Relaxed surfaces of KTlNaAlF6 (F-43m)

Miller indices refer to the conventional cell with roughly a = 8.2 Å. A slab's termination, or an adsorbate's site, needn't be the most stable one. Unless it was free, the lattice is the bulk crystal's, which may come from another functional.

A (110) slab (4 Al, 24 F, 4 K, 4 Na and 4 Tl atoms), relaxed in r2SCAN:
40
Lattice="5.8028 0 0 0 8.2064 0 0 0 26.8385" pbc="T T F"
F 1.341 8.168 7.934
F 4.462 8.168 7.934
Tl 2.901 1.801 8.679
F 0 1.834 9.136
Al 0 8.194 9.102
Na 0 4.073 9.219
F 0 6.348 9.165
K 2.901 6.365 9.215
F 1.285 0.027 10.434
F 4.518 0.027 10.434
F 1.633 4.156 10.615
F 4.17 4.156 10.615
F 2.901 2.292 11.868
Al 2.901 4.102 11.905
Na 2.901 0.037 12.034
K 0 2.03 11.971
F 2.901 5.934 11.969
Tl 0 6.19 12.007
F 1.611 4.08 13.194
F 4.191 4.08 13.194
F 1.29 8.184 13.645
F 4.513 8.184 13.645
Tl 2.901 2.086 14.831
Na 0 4.14 14.805
F 0 1.831 14.869
K 2.901 6.133 14.867
Al 0 8.205 14.933
F 0 6.395 14.971
F 1.268 0.053 16.224
F 4.534 0.053 16.224
F 1.617 4.13 16.404
F 4.186 4.13 16.404
K 0 2.262 17.624
Na 2.901 8.176 17.619
F 2.901 2.245 17.673
Al 2.901 4.091 17.737
F 2.901 5.937 17.703
Tl 0 5.904 18.16
F 1.56 4.065 18.904
F 4.243 4.065 18.904

A (100) slab (3 Al, 18 F, 3 K, 3 Na and 3 Tl atoms), relaxed in r2SCAN with the first 10 atoms held:
30
Lattice="5.8028 0 0 0 5.8028 0 0 0 26.0493" pbc="T T F"
F 2.901 2.901 11.883
Tl 2.901 0 12.114
K 0 2.901 12.114
F 0 0 12.346
Al 0 0 14.166
F 1.287 1.287 14.166
F 4.516 1.287 14.166
Na 2.901 2.901 14.166
F 1.287 4.516 14.166
F 4.516 4.516 14.166
F 0 0 7.859
Tl 0 2.901 7.977
K 2.901 0 8.152
F 2.901 2.901 8.249
Na 0 0 10.043
F 1.604 1.626 10.061
F 4.198 1.626 10.061
Al 2.901 2.901 10.059
F 1.604 4.177 10.061
F 4.198 4.177 10.061
F 0 0 16.004
K 2.901 0 16.262
Tl 0 2.901 16.27
F 2.901 2.901 16.334
Al 2.901 2.901 18.085
F 1.668 1.653 18.314
F 4.135 1.653 18.314
F 1.668 4.15 18.314
F 4.135 4.15 18.314
Na 0 0 18.378

A (111) slab (6 Al, 36 F, 6 K, 6 Na and 6 Tl atoms), relaxed in r2SCAN with the first 22 atoms held:
60
Lattice="5.8028 0 0 0 10.0507 0 0 0 29.7739" pbc="T T F"
Na 0 0 12.518
Na 2.901 5.025 12.518
Tl 0 3.35 13.702
Tl 2.901 8.376 13.702
F 1.614 0.932 13.836
F 4.189 0.932 13.836
F 2.901 3.161 13.836
F 1.287 5.957 13.836
F 4.516 5.957 13.836
F 0 8.187 13.836
Al 2.901 1.675 14.887
Al 0 6.7 14.887
F 2.901 0.189 15.938
F 1.614 2.418 15.938
F 4.189 2.418 15.938
F 0 5.214 15.938
F 1.287 7.444 15.938
F 4.516 7.444 15.938
K 0 0 16.071
K 2.901 5.025 16.071
Na 0 3.35 17.256
Na 2.901 8.376 17.256
Na 0 6.718 8.065
Tl 0 0.205 8.927
Tl 2.901 4.72 8.968
F 0 4.854 9.09
F 1.605 7.601 9.093
F 4.198 7.601 9.093
F 2.901 9.851 9.147
F 1.297 2.618 9.16
F 4.506 2.618 9.16
Al 0 3.365 10.144
Al 2.901 8.359 10.109
K 2.901 1.591 11.218
F 0 1.869 11.208
F 1.298 4.143 11.171
F 4.505 4.143 11.171
F 2.901 6.857 11.163
F 1.593 9.087 11.189
F 4.21 9.087 11.189
K 0 6.745 11.384
Tl 0 6.682 18.375
F 0 1.455 18.52
Tl 2.901 1.721 18.596
F 1.6 4.347 18.619
F 4.203 4.347 18.619
F 1.271 9.254 18.565
F 4.532 9.254 18.565
F 2.901 6.559 18.698
Al 0 10.04 19.625
Al 2.901 5.036 19.722
F 1.287 0.72 20.618
F 4.516 0.72 20.618
K 0 3.144 20.647
K 2.901 8.621 20.568
F 2.901 3.541 20.674
F 0 8.559 20.715
F 1.628 5.77 20.799
F 4.174 5.77 20.799
Na 0 6.707 21.701

A (210) slab (6 Al, 36 F, 6 K, 6 Na and 6 Tl atoms), relaxed in r2SCAN with the first 24 atoms held:
60
Lattice="8.2064 0 0 -4.1032 9.175 0 0 0 27.1773" pbc="T T F"
F 0 4.484 11.45
F 4.103 1.628 12.057
Tl -2.052 6.423 12.161
K 2.052 6.423 12.161
F 0 2.042 12.264
F 0 8.361 12.871
Al 0 3.67 13.078
F 1.82 3.67 13.078
Na 4.103 3.67 13.078
F 6.386 3.67 13.078
F 4.103 8.154 13.285
F 0 5.298 13.892
K 2.052 0.918 13.996
Tl 6.155 0.918 13.996
F 4.103 5.712 14.099
F 0 2.856 14.706
F -2.283 7.34 14.913
Na 0 7.34 14.913
F 2.283 7.34 14.913
Al 4.103 7.34 14.913
F 4.103 2.649 15.12
F 4.103 8.968 15.727
K -2.052 4.588 15.831
Tl 2.052 4.588 15.831
F 4.147 6.549 7.94
Tl 2.278 8.365 8.487
F 4.119 3.938 8.676
K -2.231 8.31 8.764
F -0.146 0.775 9.19
Al 4.111 5.543 9.412
F -2.238 5.565 9.471
F 2.256 5.589 9.467
F 4.026 0.821 9.633
Na 0.023 5.563 9.56
Tl 2.192 2.753 10.105
K 6.039 2.701 10.288
F 4.072 7.143 10.358
F -0.054 7.565 10.394
F 4.079 4.693 11.063
Al 4.079 0.002 11.244
F 1.791 9.145 11.178
F 2.259 0.016 11.289
Na 8.18 0.043 11.302
F 4.065 0.176 15.894
F 4.08 6.533 16.568
F 5.957 1.748 16.686
F 2.282 1.791 16.713
Al 4.124 1.821 16.75
Na 0.016 1.955 16.728
F -0.094 6.42 16.849
F 4.162 3.432 17.5
K 1.9 8.285 17.547
F -0.012 3.954 17.851
Tl -1.883 8.495 17.992
F 4.134 0.898 18.284
Al -0.038 5.624 18.405
Na 4.109 5.301 18.498
F -1.797 5.48 18.636
F 1.745 5.581 18.588
F -0.043 7.085 19.358

A (100) slab (6 Al, 36 F, 6 K, 6 Na and 6 Tl atoms), relaxed in r2SCAN:
60
Lattice="8.2064 0 0 0 8.2064 0 0 0 27.8696" pbc="T T F"
Tl 2.052 2.052 7.958
F 0.24 4.186 8.012
F 3.863 8.123 8.012
K 2.052 6.155 8.057
F 2.129 0.028 9.795
F 3.936 1.833 9.759
F 0.167 2.27 9.759
Al 0.07 4.117 9.779
F 1.974 4.075 9.795
Al 4.033 8.193 9.779
Na 8.023 0.005 9.922
Na 4.287 4.098 9.922
F 6.492 4.123 9.857
F 0.126 5.946 9.869
F 3.977 6.364 9.869
F 5.817 8.186 9.857
F 3.979 0.053 11.611
F 0.124 4.05 11.611
Tl 6.155 2.052 11.83
K 6.155 6.155 11.834
K 2.052 2.052 11.906
Tl 2.052 6.155 11.913
F 4.157 4.109 12.121
F 8.152 8.201 12.121
F 1.775 0 13.935
Na 4.076 0 13.935
F 6.341 0 13.935
Al 8.16 0 13.935
F 8.163 1.821 13.926
F 4.147 2.282 13.926
Na 0.028 4.103 13.935
F 2.328 4.103 13.935
Al 4.149 4.103 13.935
F 5.968 4.103 13.935
F 4.147 5.924 13.943
F 8.163 6.386 13.943
F 8.152 0.006 15.748
F 4.157 4.098 15.748
Tl 2.052 2.052 15.956
K 6.155 2.052 16.036
K 2.052 6.155 15.964
Tl 6.155 6.155 16.04
F 0.124 4.156 16.258
F 3.979 8.154 16.258
Na 4.287 4.109 17.948
Na 8.023 8.201 17.948
F 5.817 0.02 18.013
F 3.977 1.843 18.001
F 0.126 2.26 18.001
F 6.492 4.083 18.013
Al 4.033 0.014 18.09
Al 0.07 4.089 18.09
F 1.974 4.131 18.075
F 0.167 5.936 18.111
F 3.936 6.373 18.111
F 2.129 8.179 18.075
K 2.052 2.052 19.812
F 3.863 0.083 19.858
F 0.24 4.02 19.858
Tl 2.052 6.155 19.911

A (100) slab (3 Al, 18 F, 3 K, 3 Na and 3 Tl atoms), relaxed in r2SCAN with the first 12 atoms held:
30
Lattice="5.8028 0 0 0 5.8028 0 0 0 27.8696" pbc="T T F"
Tl 2.901 0 11.883
K 0 2.901 11.883
F 0 0 12.114
Al 0 0 13.935
F 1.287 1.287 13.935
F 4.516 1.287 13.935
Na 2.901 2.901 13.935
F 1.287 4.516 13.935
F 4.516 4.516 13.935
F 0 0 15.755
K 2.901 0 15.986
Tl 0 2.901 15.986
F 2.901 2.901 7.986
K 2.901 0 8.099
F 1.618 1.583 9.806
F 4.185 1.583 9.806
Al 2.901 2.901 9.762
F 1.618 4.22 9.806
F 4.185 4.22 9.806
Na 0 0 9.958
F 2.901 2.901 11.605
F 2.901 2.901 16.247
Na 0 0 17.937
F 1.643 1.551 18.035
F 4.16 1.551 18.035
F 1.643 4.252 18.035
F 4.16 4.252 18.035
Al 2.901 2.901 18.082
F 2.901 2.901 19.84
Tl 2.901 0 19.9

A (210) slab (12 Al, 72 F, 12 K, 12 Na and 12 Tl atoms), relaxed in r2SCAN:
120
Lattice="8.2064 0 0 0 18.35 0 0 0 26.57" pbc="T T F"
F 4.02 2.308 7.787
Tl 2.229 6.83 7.838
F 0.097 11.308 7.973
K 1.884 15.848 8.085
F 1.759 13.062 8.498
F 3.772 8.502 8.633
F 0.174 17.709 8.646
F 2.286 3.862 8.738
F 6.456 12.862 8.655
F 5.89 3.555 8.803
Na 8.163 3.816 8.819
Na 4.201 12.964 8.817
Al 4.084 3.63 8.874
Al 0.01 12.775 8.883
F 3.972 17.322 8.933
F 0.137 8.171 8.953
F 4.181 5.375 9.108
Tl 6.119 9.73 9.177
K 6.085 0.663 9.351
F 8.176 14.488 9.36
Tl 1.98 0.842 9.484
K 1.978 10.062 9.697
F 4.011 14.896 9.737
F 0.036 5.722 9.789
F 4.001 2.994 10.491
F 1.886 7.257 10.549
Na 4.182 7.311 10.498
F 0.073 12.088 10.478
Al 4.075 16.527 10.537
F 5.876 16.513 10.538
Na 8.111 16.525 10.509
Al 0.046 7.349 10.553
F 6.438 7.444 10.581
F 4.115 11.753 10.643
F 2.233 16.526 10.627
F 8.202 2.612 10.69
F 0.101 8.982 11.359
F 4.08 18.154 11.351
K 2.002 4.598 11.534
Tl 6.193 4.619 11.472
K 6.161 13.828 11.475
F 0.012 0.194 11.592
F 4.163 9.352 11.573
Tl 2.085 13.813 11.552
F 0.02 6.555 12.196
F 4.093 15.7 12.171
Al 8.201 1.838 12.344
F 2.321 11.011 12.334
Al 4.145 10.999 12.309
F 5.957 11.031 12.325
F 1.812 1.846 12.362
Na 4.096 1.808 12.365
F 6.384 1.851 12.351
Na 0.014 10.977 12.393
F 4.091 6.255 12.555
F 0.023 15.429 12.581
F 8.202 3.498 13.109
F 4.143 12.668 13.068
Tl 2.084 8.24 13.302
K 6.15 8.25 13.285
K 2.046 17.44 13.285
Tl 6.187 17.45 13.268
F 4.098 3.842 13.461
F 0.04 13.022 13.502
F 8.194 1.085 14.015
F 4.127 10.261 13.989
F 2.281 5.489 14.219
Al 4.098 5.502 14.226
F 5.915 5.494 14.208
Na 8.199 5.532 14.205
F 1.853 14.659 14.245
Na 4.118 14.713 14.177
F 6.424 14.679 14.236
Al 0.041 14.691 14.261
F 4.123 0.785 14.374
F 8.196 9.99 14.399
K 6.105 2.742 15.036
F 4.115 7.146 14.978
Tl 6.188 11.877 15.018
F 0.06 16.338 14.997
Tl 2.09 2.721 15.098
K 2.058 11.862 15.095
F 8.183 7.536 15.219
F 4.204 16.709 15.211
F 4.099 4.728 15.88
F 6.336 9.164 15.943
F 0.012 13.937 15.927
F 5.989 0.083 16.021
F 1.773 9.177 16.032
Al 8.179 9.163 16.033
F 2.335 18.246 15.989
Al 4.15 18.341 16.017
Na 0.079 0.029 16.072
F 8.105 4.346 16.079
Na 4.008 9.165 16.061
F 4.177 13.602 16.092
F 4.139 1.618 16.781
F 8.114 10.794 16.833
K 6.081 15.628 16.873
Tl 6.083 6.498 17.086
K 1.981 6.677 17.219
F 4.073 11.202 17.21
Tl 2.016 15.96 17.393
F 0.077 1.965 17.463
F 8.075 8.368 17.637
F 4.24 17.519 17.617
Al 8.187 3.71 17.696
Al 4.114 12.915 17.687
Na 4.06 3.524 17.751
F 6.39 3.478 17.833
F 1.787 3.785 17.767
Na 0.098 12.726 17.753
F 4.277 7.981 17.924
F 2.353 12.828 17.915
F 7.875 17.188 17.937
F 5.862 12.628 18.072
K 5.987 9.842 18.485
F 4.2 14.382 18.597
Tl 6.332 0.51 18.732
F 8.124 5.032 18.783

A (110) slab (6 Al, 36 F, 6 K, 6 Na and 6 Tl atoms), relaxed in r2SCAN with the first 24 atoms held:
60
Lattice="5.8028 0 0 0 8.2064 0 0 0 32.6413" pbc="T T F"
F 1.614 4.103 13.256
F 4.189 4.103 13.256
F 1.287 0 13.583
F 4.516 0 13.583
Al 0 0 14.87
F 0 1.82 14.87
Tl 2.901 2.052 14.87
Na 0 4.103 14.87
K 2.901 6.155 14.87
F 0 6.386 14.87
F 1.287 0 16.157
F 4.516 0 16.157
F 1.614 4.103 16.484
F 4.189 4.103 16.484
Na 2.901 0 17.771
K 0 2.052 17.771
F 2.901 2.283 17.771
Al 2.901 4.103 17.771
F 2.901 5.924 17.771
Tl 0 6.155 17.771
F 1.614 4.103 19.059
F 4.189 4.103 19.059
F 1.287 0 19.386
F 4.516 0 19.386
F 1.341 8.159 7.914
F 4.462 8.159 7.914
Tl 2.901 1.787 8.648
F 0 1.833 9.111
Al 0 8.19 9.083
Na 0 4.067 9.25
F 0 6.342 9.151
K 2.901 6.356 9.219
F 1.288 0.032 10.41
F 4.515 0.032 10.41
F 1.63 4.136 10.664
F 4.173 4.136 10.664
F 2.901 2.296 11.941
Na 2.901 0.041 12.003
K 0 2.032 11.967
Al 2.901 4.102 11.959
F 2.901 5.934 11.986
Tl 0 6.169 12.003
Tl 2.901 2.066 20.639
Na 0 4.144 20.638
Al 0 -0.001 20.682
F 0 1.831 20.656
K 2.901 6.135 20.674
F 0 6.4 20.7
F 1.271 0.033 21.977
F 4.531 0.033 21.977
F 1.613 4.135 22.231
F 4.19 4.135 22.231
K 0 2.253 23.423
Na 2.901 8.17 23.392
F 2.901 2.239 23.49
F 2.901 5.936 23.531
Al 2.901 4.087 23.558
Tl 0 5.891 23.994
F 1.56 4.056 24.727
F 4.243 4.056 24.727
